Relaxed crystal structures

LiNO2 (Imm2), relaxed in r2SCAN:
{"group": "Imm2", "cell": {"a": 3.162, "b": 5.066, "c": 5.033}, "sites": [["Li", "2a", 0, 0, 0.602], ["N", "2a", 0, 0, 0.1511], ["O", "4d", 0, 0.2072, 0.0145]]}

VO2F (Cc), relaxed in PBEsol:
{"group": "Cc", "cell": {"a": 9.199, "b": 5.129, "c": 5.176, "beta": 124.47}, "sites": [["V", "4a", 0.972, 0.2343, 0.021], ["O", "4a", 0.2655, 0.1978, 0.2946], ["F", "4a", 0.0421, 0.53, 0.2862], ["O", "4a", 0.9831, 0.0213, 0.2799]]}

TaO2F (Cc), relaxed in r2SCAN:
{"group": "Cc", "cell": {"a": 9.371, "b": 5.57, "c": 5.583, "beta": 125.79}, "sites": [["Ta", "4a", 0.986, 0.2211, 0.992], ["O", "4a", 0.2386, 0.2077, 0.2326], ["F", "4a", 0.0118, 0.5235, 0.2376], ["O", "4a", 0.965, 0.0282, 0.2442]]}

IO2F (Cc), relaxed in r2SCAN:
{"group": "Cc", "cell": {"a": 8.966, "b": 5.967, "c": 5.58, "beta": 113.88}, "sites": [["I", "4a", 0.0475, 0.202, 0.1345], ["O", "4a", 0.2522, 0.1237, 0.3133], ["F", "4a", 0.1026, 0.6279, 0.3806], ["O", "4a", 0.9679, 0.0321, 0.4043]]}

VO2F (P1), relaxed in r2SCAN:
{"group": "P1", "cell": {"a": 5.333, "b": 5.229, "c": 5.068, "alpha": 60.07, "beta": 60.73, "gamma": 58.52}, "sites": [["V", "1a", 0.0735, 0.0065, 0.9935], ["V", "1a", 0.5224, 0.5449, 0.5193], ["F", "1a", 0.7408, 0.3083, 0.1961], ["F", "1a", 0.7662, 0.1617, 0.7585], ["O", "1a", 0.2612, 0.675, 0.836], ["O", "1a", 0.2602, 0.8098, 0.2675], ["O", "1a", 0.2542, 0.235, 0.7094], ["O", "1a", 0.7485, 0.7333, 0.35]]}
